Relaxed structures from a DFT study of these cases:
- isopropoxodimethylaluminium adsorbed on a full inhibitor layer of acetic acid (bound by AcOH + OH* → C2H3O2* + H2O; 3.4 per nm²) on amorphous SiO2 with 4.1 OH per nm²
- the reaction O-H* + AlMe2(OiPr) → O-AlMe2* + iPrOH (AlMe2(OiPr) = isopropoxodimethylaluminium) at a full inhibitor layer of acetic acid (bound by AcOH + OH* → C2H3O2* + H2O; 3.4 per nm²) on amorphous SiO2 with 4.1 OH per nm²
- the reaction O-H* + AlMe2(OiPr) → O-AlMe(OiPr)* + CH4 (AlMe2(OiPr) = isopropoxodimethylaluminium) at a full inhibitor layer of acetic acid (bound by AcOH + OH* → C2H3O2* + H2O; 3.4 per nm²) on amorphous SiO2 with 4.1 OH per nm²
- the reaction [C2H3O2]* + AlMe2(OiPr) → Me* + [C2H3O2]AlMe(OiPr) (AlMe2(OiPr) = isopropoxodimethylaluminium) at a full inhibitor layer of acetic acid (bound by AcOH + OH* → C2H3O2* + H2O; 3.4 per nm²) on amorphous SiO2 with 4.1 OH per nm²
- isopropoxodimethylaluminium adsorbed on a full inhibitor layer of acetic acid (bound by AcOH + OH* → C2H3O2* + H2O; 3.4 per nm²), less one molecule per cell, on amorphous SiO2 with 4.1 OH per nm²
- the reaction O-H* + AlMe2(OiPr) → O-AlMe2* + iPrOH (AlMe2(OiPr) = isopropoxodimethylaluminium) at a full inhibitor layer of acetic acid (bound by AcOH + OH* → C2H3O2* + H2O; 3.4 per nm²), less one molecule per cell, on amorphous SiO2 with 4.1 OH per nm²
- the reaction O-H* + AlMe2(OiPr) → O-AlMe(OiPr)* + CH4 (AlMe2(OiPr) = isopropoxodimethylaluminium) at a full inhibitor layer of acetic acid (bound by AcOH + OH* → C2H3O2* + H2O; 3.4 per nm²), less one molecule per cell, on amorphous SiO2 with 4.1 OH per nm²
- the reaction [C2H3O2]* + AlMe2(OiPr) → Me* + [C2H3O2]AlMe(OiPr) (AlMe2(OiPr) = isopropoxodimethylaluminium) at a full inhibitor layer of acetic acid (bound by AcOH + OH* → C2H3O2* + H2O; 3.4 per nm²), less one molecule per cell, on amorphous SiO2 with 4.1 OH per nm²

They can include metastable forms and reference structures, such as a clean host or a free molecule. Learned potentials proposed many of the starting structures, and made any amorphous part.

A slab (C9H22O63Si29), relaxed in r2SCAN+rVV10 with the first 34 atoms held:
123
Lattice="12.0481 0 0 -0.1842 12.0409 0 0 0 30" pbc="T T F"
H 6.495 8.504 6
H 1.397 2.37 6.221
H 5.891 4.253 6.189
H 11.44 11.547 6.235
O 0.269 11.591 6.618
O 0.771 2.226 6.933
O 8.161 3.645 7.092
H 10.633 4.226 7.212
Si 6.606 3.958 7.436
Si 6.571 8.685 7.449
Si 0.771 0.764 7.654
O 7.192 10.182 7.744
H 2.94 4.14 7.884
Si 9.444 3.98 8.027
O 5.941 2.668 8.148
O 7.549 7.546 8.092
O 5.076 8.57 8.086
O 2.237 0.405 8.21
O 6.488 5.182 8.481
O 9.145 0.083 8.704
O 11.695 0.874 8.784
O 9.067 5.368 8.81
O 3.884 10.753 8.875
O 9.703 2.679 8.951
Si 7.654 6.183 8.968
Si 7.948 10.878 9.001
Si 3.326 0.06 9.346
Si 10.2 1.178 9.301
Si 4.285 9.267 9.312
O 8.806 9.659 9.647
O 2.968 8.441 9.835
O 6.863 11.426 10.101
O 5.329 9.28 10.562
O 2.308 11.819 10.685
Si 3.002 4.297 9.329
O 2.992 5.891 9.472
O 4.472 1.164 9.66
Si 5.352 2.521 9.656
O 4.374 3.751 9.986
O 1.796 3.571 10.134
O 7.306 6.462 10.515
Si 2.842 7.024 10.584
O 6.538 2.644 10.767
O 10.334 1.104 10.909
Si 9.197 9.476 11.215
O 1.409 6.787 11.308
O 10.684 9.999 11.486
O 11.744 3.279 11.567
O 4.135 7.034 11.58
Si 1.317 3.309 11.664
O 9.008 7.968 11.736
Si 7.108 11.489 11.71
O 9.045 3.18 11.765
Si 10.46 2.376 11.919
Si 4.979 8.394 11.922
Si 7.597 2.471 11.971
Si 7.675 7.068 11.959
Si 2 0.288 12.134
O 7.902 0.887 12.081
O 8.192 10.38 12.093
O 1.97 1.919 12.215
O 0.308 11.816 12.302
O 6.415 7.947 12.524
O 1.748 4.57 12.612
O 5.874 11.268 12.741
Si 1.215 6.102 12.781
Si 11.422 10.615 12.781
O 4.012 9.239 12.903
O 8.01 5.91 13.014
O 2.761 11.59 13.222
O 10.732 1.838 13.419
O 11.748 6.071 13.392
O 0.231 9.376 13.36
O 7.059 2.867 13.456
O 1.952 7.222 13.713
O 10.348 11.257 13.848
Si 3.352 10.277 13.96
Si 10.237 0.704 14.434
Si 1.147 8.486 14.357
Si 5.881 11.379 14.376
Si 8.491 5.74 14.557
O 9.165 4.263 14.665
O 6.138 0.873 14.816
O 8.707 1.067 14.812
Si 7.34 1.941 14.761
Si 11.268 6.523 14.888
O 9.693 6.835 14.871
O 2.274 9.502 14.902
O 7.169 10.487 14.916
O 4.528 10.752 14.955
O 1 0.345 15.205
O 0.081 7.818 15.396
O 1.56 4.917 15.514
H 6.248 5.432 15.501
H 9.136 9.156 15.534
H 9.396 3.959 15.564
H 6.761 7.12 15.57
C 7.096 6.088 15.704
O 10.967 0.77 15.926
O 11.465 5.327 16.025
C 0.214 0.418 16.115
O 7.183 2.797 16.152
C 0.594 4.68 16.194
C 7.628 10.557 16.189
C 8.833 9.701 16.421
H 7.391 5.961 16.748
H 9.646 10.346 16.759
O 7.108 11.252 17.028
C 7.988 2.826 17.235
H 11.685 3.06 17.18
O 9.148 3.165 17.168
H 8.616 9.005 17.233
H 1.435 3.08 17.307
C 0.528 3.678 17.298
C 0.52 0.106 17.544
H 1.595 0.116 17.702
H -0.04 11.143 17.759
H 0.01 0.795 18.215
H 0.419 4.205 18.249
H 7.042 1.355 18.39
C 7.284 2.417 18.482
H 6.339 2.955 18.566
H 7.912 2.59 19.351

A molecule (AlC6H13O3), relaxed in r2SCAN+rVV10:
23
AlC6H13O3
C -0.205 0.583 -3.462
C -0.218 0.854 -2.002
O 0.803 1.302 -1.383
O -1.264 0.652 -1.297
H 0.764 0.816 -3.892
H -0.987 1.173 -3.94
H -0.453 -0.466 -3.628
Al -0.265 1.283 0.199
C -0.778 3.011 0.887
H -1.677 2.942 1.506
H -0.986 3.731 0.091
H 0.005 3.44 1.517
C -0.706 -2.199 1.17
C 0.519 -1.316 0.99
C 1.651 -1.72 1.918
O 0.176 0.032 1.25
H -0.469 -3.246 0.972
H -1.503 -1.89 0.491
H -1.074 -2.112 2.195
H 0.873 -1.417 -0.05
H 2.514 -1.071 1.772
H 1.325 -1.627 2.957
H 1.956 -2.753 1.739

A slab (AlC13H33O65Si29), relaxed in r2SCAN+rVV10 with the first 34 atoms held:
141
Lattice="12.0481 0 0 -0.1842 12.0409 0 0 0 27.5" pbc="T T F"
H 6.495 8.504 6
H 1.397 2.37 6.221
H 5.891 4.253 6.189
H 11.44 11.547 6.235
O 0.269 11.591 6.618
O 0.771 2.226 6.933
O 8.161 3.645 7.092
H 10.633 4.226 7.212
Si 6.606 3.958 7.436
Si 6.571 8.685 7.449
Si 0.771 0.764 7.654
O 7.192 10.182 7.743
H 2.94 4.14 7.884
Si 9.444 3.98 8.027
O 5.941 2.668 8.148
O 7.549 7.546 8.092
O 5.076 8.57 8.086
O 2.237 0.405 8.21
O 6.488 5.182 8.481
O 9.145 0.083 8.704
O 11.695 0.874 8.784
O 9.067 5.368 8.81
O 3.884 10.753 8.875
O 9.703 2.679 8.951
Si 7.654 6.183 8.968
Si 7.948 10.878 9
Si 3.326 0.06 9.347
Si 10.2 1.178 9.301
Si 4.285 9.267 9.312
O 8.806 9.659 9.647
O 2.968 8.441 9.835
O 6.863 11.426 10.101
O 5.329 9.28 10.562
O 2.308 11.819 10.685
Si 2.999 4.299 9.329
O 2.996 5.893 9.472
O 4.47 1.165 9.662
Si 5.351 2.522 9.657
O 4.37 3.75 9.986
O 1.792 3.579 10.137
O 7.316 6.463 10.518
Si 2.84 7.025 10.585
O 6.532 2.65 10.772
O 10.338 1.102 10.905
Si 9.2 9.491 11.218
O 1.407 6.783 11.308
O 10.678 10.033 11.5
O 11.741 3.276 11.572
O 4.131 7.035 11.586
Si 1.312 3.313 11.666
O 9.017 7.978 11.737
Si 7.108 11.497 11.707
O 9.042 3.184 11.752
Si 10.454 2.37 11.924
Si 4.975 8.398 11.922
Si 7.599 2.471 11.971
Si 7.68 7.088 11.953
Si 2.009 0.292 12.135
O 7.911 0.89 12.062
O 8.182 10.38 12.095
O 1.977 1.923 12.212
O 0.323 11.826 12.355
O 6.414 7.953 12.512
O 1.75 4.571 12.618
O 5.865 11.295 12.732
Si 1.214 6.104 12.784
Si 11.418 10.622 12.81
O 3.999 9.254 12.884
O 8.002 5.931 13.02
O 2.75 11.61 13.255
O 10.716 1.823 13.41
O 11.75 6.069 13.398
O 0.222 9.365 13.359
O 7.06 2.856 13.459
O 1.953 7.23 13.71
O 10.385 11.267 13.899
Si 3.353 10.275 13.964
H 5.014 5.263 14.256
Si 1.14 8.486 14.365
Si 5.875 11.389 14.365
Si 10.259 0.72 14.492
Si 8.565 5.67 14.506
O 9.251 4.213 14.554
O 6.143 0.87 14.843
O 8.69 1.032 14.789
Si 7.352 1.937 14.774
O 7.196 10.482 14.85
Si 11.289 6.498 14.909
O 9.7 6.781 14.901
O 2.265 9.511 14.897
O 4.534 10.75 14.947
C 4.95 5.711 15.253
H 4.056 6.324 15.319
H 9.544 3.872 15.421
O 0.081 7.806 15.402
C 6.177 6.523 15.482
O 1.621 5.004 15.552
O 7.313 5.743 15.553
O 6.235 7.714 15.604
H 9.495 9.772 15.693
O 11.064 0.853 15.886
H 4.902 4.881 15.96
O 11.499 5.281 16.019
O 7.197 2.823 16.145
C 7.522 10.411 16.126
C 0.66 4.695 16.215
H 8.432 8.568 16.406
C 8.726 9.62 16.448
H 10.652 1.454 16.521
H 4.676 1.929 16.813
H 0.604 2.674 16.778
O 9.268 3.015 16.986
O 6.814 10.993 16.95
C 8.06 3.076 17.148
H 3.012 1.599 17.323
C 0.643 3.648 17.275
H 9.088 9.865 17.443
C 4.038 1.73 17.675
H 4.248 11.675 17.726
H 1.576 3.685 17.834
H 11.829 3.743 17.929
H 9.335 0.403 18.186
H 6.659 4.229 18.218
H 4.07 2.598 18.341
C 4.518 0.491 18.417
C 7.376 3.429 18.409
H 6.797 2.551 18.732
O 5.869 0.668 18.797
Al 6.853 11.417 18.837
C 8.853 0.088 19.119
H 8.098 3.726 19.164
H 5.372 9.333 19.175
H 2.61 0.064 19.362
H 7.056 8.921 19.468
C 3.657 0.208 19.64
C 6.303 9.703 19.619
H 9.344 11.406 19.587
H 8.844 0.967 19.773
H 3.82 11.351 20.152
H 3.721 1.046 20.338
H 6.135 9.767 20.698

A slab (AlC13H33O65Si29), relaxed in r2SCAN+rVV10 with the first 34 atoms held:
141
Lattice="12.0481 0 0 -0.1842 12.0409 0 0 0 27.5" pbc="T T F"
H 6.495 8.504 6
H 1.397 2.37 6.221
H 5.891 4.253 6.189
H 11.44 11.547 6.235
O 0.269 11.591 6.618
O 0.771 2.226 6.933
O 8.161 3.645 7.092
H 10.633 4.226 7.212
Si 6.606 3.958 7.436
Si 6.571 8.685 7.449
Si 0.771 0.764 7.654
O 7.192 10.182 7.743
H 2.94 4.14 7.884
Si 9.444 3.98 8.027
O 5.941 2.668 8.148
O 7.549 7.546 8.092
O 5.076 8.57 8.086
O 2.237 0.405 8.21
O 6.488 5.182 8.481
O 9.145 0.083 8.704
O 11.695 0.874 8.784
O 9.067 5.368 8.81
O 3.884 10.753 8.875
O 9.703 2.679 8.951
Si 7.654 6.183 8.968
Si 7.948 10.878 9
Si 3.326 0.06 9.347
Si 10.2 1.178 9.301
Si 4.285 9.267 9.312
O 8.806 9.659 9.647
O 2.968 8.441 9.835
O 6.863 11.426 10.101
O 5.329 9.28 10.562
O 2.308 11.819 10.685
Si 3 4.297 9.328
O 2.997 5.891 9.472
O 4.471 1.164 9.662
Si 5.352 2.521 9.658
O 4.371 3.749 9.987
O 1.792 3.575 10.135
O 7.317 6.462 10.518
Si 2.84 7.024 10.583
O 6.531 2.645 10.776
O 10.335 1.102 10.906
Si 9.199 9.49 11.219
O 1.405 6.782 11.303
O 10.678 10.031 11.501
O 11.74 3.274 11.573
O 4.13 7.034 11.585
Si 1.311 3.311 11.664
O 9.016 7.978 11.739
Si 7.107 11.497 11.705
O 9.039 3.182 11.758
Si 10.452 2.369 11.925
Si 4.973 8.397 11.921
Si 7.596 2.469 11.978
Si 7.679 7.088 11.954
Si 2.006 0.29 12.135
O 7.909 0.888 12.073
O 8.179 10.378 12.094
O 1.974 1.922 12.213
O 0.32 11.824 12.356
O 6.411 7.951 12.513
O 1.75 4.571 12.613
O 5.857 11.294 12.722
Si 1.214 6.104 12.779
Si 11.412 10.623 12.812
O 3.997 9.252 12.883
O 8.001 5.935 13.025
O 2.747 11.608 13.256
O 10.712 1.824 13.412
O 11.75 6.067 13.394
O 0.215 9.367 13.368
O 7.057 2.854 13.467
O 1.951 7.234 13.702
O 10.373 11.269 13.894
Si 3.351 10.272 13.962
H 5.063 5.311 14.176
Si 1.138 8.485 14.366
Si 5.875 11.383 14.354
Si 10.26 0.721 14.496
Si 8.56 5.678 14.514
O 9.229 4.215 14.574
O 6.15 0.86 14.84
O 8.698 1.045 14.816
Si 7.35 1.937 14.784
O 7.198 10.47 14.822
Si 11.294 6.488 14.908
O 9.707 6.777 14.906
O 2.266 9.508 14.899
O 4.534 10.747 14.944
C 4.956 5.745 15.175
H 4.058 6.353 15.216
H 9.494 3.866 15.449
O 0.085 7.797 15.404
O 1.639 5.015 15.527
C 6.169 6.558 15.473
H 9.377 9.481 15.539
O 7.309 5.786 15.559
O 6.208 7.744 15.642
O 11.09 0.837 15.877
H 4.885 4.906 15.868
O 11.517 5.266 16.009
C 7.524 10.369 16.094
O 7.178 2.809 16.164
C 0.683 4.688 16.189
C 8.733 9.579 16.407
H 10.695 1.408 16.547
H 0.656 2.657 16.718
H 8.39 8.582 16.698
H 4.433 0.941 16.832
O 6.817 10.931 16.934
O 9.246 3.075 16.992
C 8.04 3.051 17.171
C 0.686 3.622 17.231
H 9.256 10.028 17.249
H 2.965 1.387 17.721
C 4.055 1.335 17.778
H 1.623 3.664 17.783
H 4.08 10.623 17.838
H 4.445 2.347 17.905
H 11.876 3.696 17.894
H 9.155 0.679 18.06
H 6.583 4.029 18.344
C 7.362 3.275 18.466
H 2.637 11.115 18.735
H 6.859 2.339 18.758
C 3.728 11.078 18.769
Al 6.959 11.27 18.838
C 4.494 0.436 18.928
C 8.906 0.117 18.967
O 5.901 0.424 19.012
H 5.946 8.904 19.115
H 9.548 11.461 19.135
H 8.081 3.577 19.221
H 7.668 8.876 19.482
C 6.752 9.468 19.594
H 4.024 10.438 19.602
H 8.937 0.835 19.792
H 4.107 0.862 19.866
H 6.529 9.487 20.666

A slab (AlC13H33O65Si29), relaxed in r2SCAN+rVV10 with the first 34 atoms held:
141
Lattice="12.0481 0 0 -0.1842 12.0409 0 0 0 27.5" pbc="T T F"
H 6.495 8.504 6
H 1.397 2.37 6.221
H 5.891 4.253 6.189
H 11.44 11.547 6.235
O 0.269 11.591 6.618
O 0.771 2.226 6.933
O 8.161 3.645 7.092
H 10.633 4.226 7.212
Si 6.606 3.958 7.436
Si 6.571 8.685 7.449
Si 0.771 0.764 7.654
O 7.192 10.182 7.743
H 2.94 4.14 7.884
Si 9.444 3.98 8.027
O 5.941 2.668 8.148
O 7.549 7.546 8.092
O 5.076 8.57 8.086
O 2.237 0.405 8.21
O 6.488 5.182 8.481
O 9.145 0.083 8.704
O 11.695 0.874 8.784
O 9.067 5.368 8.81
O 3.884 10.753 8.875
O 9.703 2.679 8.951
Si 7.654 6.183 8.968
Si 7.948 10.878 9
Si 3.326 0.06 9.347
Si 10.2 1.178 9.301
Si 4.285 9.267 9.312
O 8.806 9.659 9.647
O 2.968 8.441 9.835
O 6.863 11.426 10.101
O 5.329 9.28 10.562
O 2.308 11.819 10.685
Si 3.001 4.299 9.328
O 2.997 5.895 9.462
O 4.47 1.165 9.663
Si 5.352 2.523 9.657
O 4.371 3.75 9.987
O 1.793 3.58 10.138
O 7.33 6.45 10.527
Si 2.84 7.022 10.578
O 6.533 2.648 10.771
O 10.34 1.105 10.906
Si 9.195 9.485 11.221
O 1.406 6.773 11.298
O 10.676 10.025 11.504
O 11.742 3.28 11.571
O 4.128 7.031 11.58
Si 1.314 3.313 11.666
Si 7.106 11.501 11.704
O 9.043 3.188 11.754
O 9.014 7.975 11.75
Si 10.455 2.374 11.923
Si 4.972 8.393 11.916
Si 7.599 2.474 11.971
Si 7.676 7.082 11.97
Si 2.01 0.289 12.136
O 7.913 0.892 12.064
O 8.176 10.38 12.093
O 1.973 1.92 12.214
O 0.326 11.815 12.36
O 6.409 7.953 12.504
O 1.752 4.567 12.624
O 5.85 11.313 12.716
Si 1.222 6.104 12.779
Si 11.412 10.617 12.814
O 3.995 9.252 12.876
O 7.992 5.94 13.061
O 2.756 11.613 13.26
O 10.72 1.83 13.412
O 11.762 6.06 13.407
O 0.209 9.361 13.382
O 7.056 2.861 13.458
O 1.959 7.238 13.695
O 10.375 11.272 13.892
Si 3.358 10.272 13.959
Si 5.875 11.402 14.348
Si 1.146 8.481 14.369
Si 10.251 0.723 14.484
Si 8.581 5.67 14.532
O 9.247 4.2 14.557
O 6.128 0.878 14.843
O 8.684 1.039 14.784
Si 7.344 1.941 14.771
O 7.233 10.534 14.795
Si 11.318 6.476 14.925
O 9.728 6.76 14.938
O 2.273 9.51 14.898
O 4.551 10.732 14.941
H 9.563 3.867 15.416
O 0.105 7.787 15.418
O 6.787 7.819 15.423
H 9.179 9.126 15.479
O 1.681 5.06 15.592
O 7.368 5.673 15.664
O 11.044 0.842 15.89
C 6.558 6.736 15.902
O 11.539 5.243 16.016
C 7.595 10.423 16.053
O 7.199 2.797 16.164
C 0.719 4.693 16.22
C 8.88 9.742 16.319
H 10.622 1.443 16.521
H 4.92 5.489 16.455
H 9.636 10.513 16.501
H 0.556 2.661 16.719
C 5.412 6.401 16.795
H 4.712 7.231 16.822
O 6.88 10.928 16.924
H 4.68 1.67 17.046
O 9.274 2.955 17.004
C 8.066 2.984 17.176
C 0.713 3.609 17.242
H 8.792 9.151 17.23
H 3.039 1.335 17.625
H 1.684 3.56 17.728
H 5.79 6.221 17.804
C 4.081 1.454 17.932
H 4.294 11.4 17.918
H 11.956 3.737 17.962
H 6.595 3.946 18.343
C 7.39 3.211 18.471
C 4.587 0.199 18.627
H 9.216 0.636 18.57
H 4.147 2.307 18.615
H 6.9 2.27 18.765
Al 6.951 11.144 18.837
O 5.949 0.369 18.97
H 5.453 9.05 18.973
H 7.141 8.569 19.108
H 9.54 11.08 19.102
H 8.104 3.524 19.227
C 8.754 11.833 19.211
C 6.417 9.336 19.409
H 2.53 11.784 19.632
C 3.588 11.921 19.872
H 9.007 0.158 20.241
H 3.955 11.01 20.346
H 6.31 9.249 20.494
H 3.864 0.698 20.591

A slab (C8H20O64Si29), relaxed in r2SCAN+rVV10 with the first 34 atoms held:
121
Lattice="12.0481 0 0 -0.1842 12.0409 0 0 0 27.5" pbc="T T F"
H 6.495 8.504 6
H 1.397 2.37 6.221
H 5.891 4.253 6.189
H 11.44 11.547 6.235
O 0.269 11.591 6.618
O 0.771 2.226 6.933
O 8.161 3.645 7.092
H 10.633 4.226 7.212
Si 6.606 3.958 7.436
Si 6.571 8.685 7.449
Si 0.771 0.764 7.654
O 7.192 10.182 7.743
H 2.94 4.14 7.884
Si 9.444 3.98 8.027
O 5.941 2.668 8.148
O 7.549 7.546 8.092
O 5.076 8.57 8.086
O 2.237 0.405 8.21
O 6.488 5.182 8.481
O 9.145 0.083 8.704
O 11.695 0.874 8.784
O 9.067 5.368 8.81
O 3.884 10.753 8.875
O 9.703 2.679 8.951
Si 7.654 6.183 8.968
Si 7.948 10.878 9
Si 3.326 0.06 9.347
Si 10.2 1.178 9.301
Si 4.285 9.267 9.312
O 8.806 9.659 9.647
O 2.968 8.441 9.835
O 6.863 11.426 10.101
O 5.329 9.28 10.562
O 2.308 11.819 10.685
Si 3 4.3 9.327
O 2.996 5.894 9.466
O 4.469 1.166 9.663
Si 5.35 2.524 9.655
O 4.369 3.752 9.985
O 1.794 3.58 10.138
O 7.332 6.452 10.525
Si 2.842 7.024 10.581
O 6.534 2.66 10.763
O 10.337 1.1 10.906
Si 9.204 9.49 11.217
O 1.406 6.777 11.3
O 10.69 10.019 11.492
O 11.741 3.279 11.566
O 4.129 7.034 11.583
O 9.045 3.184 11.749
Si 1.312 3.312 11.664
O 9.019 7.979 11.744
Si 7.105 11.494 11.711
Si 10.456 2.371 11.918
Si 4.975 8.396 11.919
Si 7.597 2.479 11.963
Si 7.682 7.087 11.964
Si 2.012 0.288 12.137
O 7.893 0.897 12.064
O 8.198 10.392 12.091
O 1.97 1.92 12.214
O 0.33 11.812 12.36
O 6.413 7.951 12.5
O 1.746 4.567 12.624
O 5.872 11.274 12.74
Si 1.22 6.105 12.777
Si 11.418 10.611 12.806
O 3.997 9.25 12.882
O 8.011 5.941 13.046
O 2.759 11.613 13.258
O 10.729 1.823 13.404
O 7.06 2.885 13.449
O 11.759 6.065 13.407
O 0.214 9.355 13.372
O 1.959 7.231 13.7
O 10.376 11.262 13.882
Si 3.367 10.277 13.963
Si 1.149 8.483 14.365
Si 5.898 11.385 14.38
Si 10.247 0.712 14.466
O 9.263 4.193 14.548
Si 8.584 5.656 14.52
Si 7.333 1.931 14.737
O 6.106 0.894 14.798
O 8.685 1.053 14.757
Si 11.315 6.484 14.922
O 9.722 6.748 14.949
O 2.274 9.512 14.896
O 7.224 10.557 14.891
O 4.547 10.74 14.953
H 9.558 3.851 15.411
O 0.106 7.791 15.416
O 6.709 7.773 15.393
O 1.697 5.054 15.592
O 7.338 5.633 15.61
H 9.018 9.036 15.663
H 4.647 5.551 15.756
C 6.456 6.659 15.77
O 11.034 0.834 15.877
O 11.553 5.246 16.01
O 7.212 2.768 16.157
C 0.724 4.682 16.2
C 7.61 10.566 16.192
C 5.187 6.225 16.425
C 8.852 9.776 16.438
H 10.619 1.461 16.484
H 9.699 10.468 16.457
H 0.553 2.634 16.63
H 4.569 7.091 16.644
O 9.29 2.931 16.994
O 7.009 11.196 17.028
C 8.083 2.87 17.161
C 0.703 3.563 17.187
H 5.403 5.666 17.336
H 8.786 9.308 17.419
H 1.667 3.499 17.685
H 11.937 3.669 17.9
C 7.423 2.893 18.496
H 6.58 3.583 18.483
H 7.018 1.894 18.681
H 8.136 3.157 19.27

A slab (C8H20O64Si29), relaxed in r2SCAN+rVV10 with the first 34 atoms held:
121
Lattice="12.0481 0 0 -0.1842 12.0409 0 0 0 27.5" pbc="T T F"
H 6.495 8.504 6
H 1.397 2.37 6.221
H 5.891 4.253 6.189
H 11.44 11.547 6.235
O 0.269 11.591 6.618
O 0.771 2.226 6.933
O 8.161 3.645 7.092
H 10.633 4.226 7.212
Si 6.606 3.958 7.436
Si 6.571 8.685 7.449
Si 0.771 0.764 7.654
O 7.192 10.182 7.743
H 2.94 4.14 7.884
Si 9.444 3.98 8.027
O 5.941 2.668 8.148
O 7.549 7.546 8.092
O 5.076 8.57 8.086
O 2.237 0.405 8.21
O 6.488 5.182 8.481
O 9.145 0.083 8.704
O 11.695 0.874 8.784
O 9.067 5.368 8.81
O 3.884 10.753 8.875
O 9.703 2.679 8.951
Si 7.654 6.183 8.968
Si 7.948 10.878 9
Si 3.326 0.06 9.347
Si 10.2 1.178 9.301
Si 4.285 9.267 9.312
O 8.806 9.659 9.647
O 2.968 8.441 9.835
O 6.863 11.426 10.101
O 5.329 9.28 10.562
O 2.308 11.819 10.685
Si 3.003 4.297 9.327
O 3.011 5.892 9.466
O 4.472 1.164 9.663
Si 5.353 2.522 9.656
O 4.369 3.746 9.989
O 1.791 3.58 10.133
O 7.31 6.463 10.516
Si 2.847 7.023 10.577
O 6.539 2.665 10.76
O 10.339 1.101 10.906
Si 9.198 9.494 11.219
O 1.407 6.775 11.284
O 10.681 10.024 11.501
O 11.743 3.276 11.572
O 4.13 7.039 11.587
Si 1.314 3.309 11.661
O 9.012 7.98 11.738
Si 7.099 11.496 11.713
O 9.049 3.183 11.762
Si 10.458 2.366 11.926
Si 7.677 7.09 11.95
Si 4.973 8.404 11.926
Si 7.598 2.478 11.965
Si 2.006 0.286 12.135
O 7.897 0.897 12.052
O 8.185 10.386 12.094
O 1.972 1.919 12.211
O 0.321 11.816 12.357
O 6.41 7.946 12.521
O 1.754 4.569 12.613
O 5.868 11.284 12.746
Si 1.217 6.104 12.76
Si 11.41 10.619 12.815
O 4.001 9.255 12.892
O 8.003 5.925 13.011
O 2.744 11.606 13.256
O 10.73 1.826 13.416
O 7.047 2.884 13.443
O 11.751 6.064 13.372
O 0.2 9.358 13.381
O 1.951 7.232 13.685
H 5.413 5.281 13.757
O 10.372 11.271 13.893
Si 3.358 10.279 13.973
Si 1.144 8.48 14.363
Si 5.883 11.396 14.389
Si 10.228 0.72 14.482
Si 8.537 5.701 14.513
O 9.16 4.211 14.625
O 8.66 1.053 14.731
C 5.062 5.574 14.749
H 4.088 6.05 14.681
O 6.096 0.904 14.807
Si 7.322 1.945 14.751
Si 11.303 6.48 14.886
O 9.717 6.762 14.897
O 2.264 9.506 14.895
O 7.159 10.504 14.916
O 4.523 10.77 14.96
H 4.992 4.656 15.336
H 9.719 4.023 15.39
C 6.048 6.494 15.383
O 0.103 7.769 15.405
O 1.642 5.026 15.533
O 7.304 5.924 15.553
H 9.393 9.519 15.694
O 5.837 7.6 15.784
O 10.98 0.861 15.905
O 11.5 5.213 15.953
O 7.158 2.835 16.13
C 0.677 4.649 16.149
C 7.602 10.545 16.209
H 8.135 8.527 16.415
H 10.474 1.406 16.527
C 8.628 9.5 16.471
H 0.427 2.612 16.594
O 7.179 11.348 17
O 9.185 2.803 17.111
C 0.658 3.534 17.136
C 7.997 3.051 17.152
H 9.068 9.646 17.453
H 1.645 3.427 17.579
H 11.939 3.68 17.892
H 6.908 4.635 18.018
C 7.303 3.663 18.321
H 6.454 3.042 18.608
H 7.992 3.781 19.151
